Relaxed structures from a DFT study of gaseous BCl2(AsH3); name: (arsine)dichloroboron

They can include metastable forms and fragments. An ion may have rearranged or come apart. Learned potentials proposed many of the starting structures.

The neutral form of BCl2(AsH3) (1 As, 1 B, 2 Cl and 3 H atoms, doublet), relaxed in ωB97X-D3(BJ):
7
pbc="F F F"
B 0.284 1.142 0.283
Cl 1.859 1.326 1.084
Cl -0.333 2.353 -0.862
As -0.265 -0.726 -0.085
H -0.074 -1.598 1.114
H -1.73 -0.819 -0.368
H 0.26 -1.678 -1.167

The cation of BCl2(AsH3) (1 As, 1 B, 2 Cl and 3 H atoms, charge +1, singlet), relaxed in ωB97X-D3(BJ):
7
pbc="F F F"
B 0.424 1.135 0.075
Cl 1.812 1.336 1.036
Cl -0.409 2.308 -0.828
As -0.317 -0.795 -0.037
H -0.126 -1.563 1.225
H -1.767 -0.85 -0.372
H 0.384 -1.571 -1.099

The anion of BCl2(AsH3) (1 As, 1 B, 2 Cl and 3 H atoms, charge -1, singlet), relaxed in ωB97X-D3(BJ):
7
pbc="F F F"
B 0.251 1.419 0.48
Cl 1.867 1.902 1.286
Cl -0.231 2.877 -0.586
As -0.048 -1.146 -0.552
H 0.057 -1.576 0.89
H -1.522 -0.823 -0.523
H -0.373 -2.653 -0.994
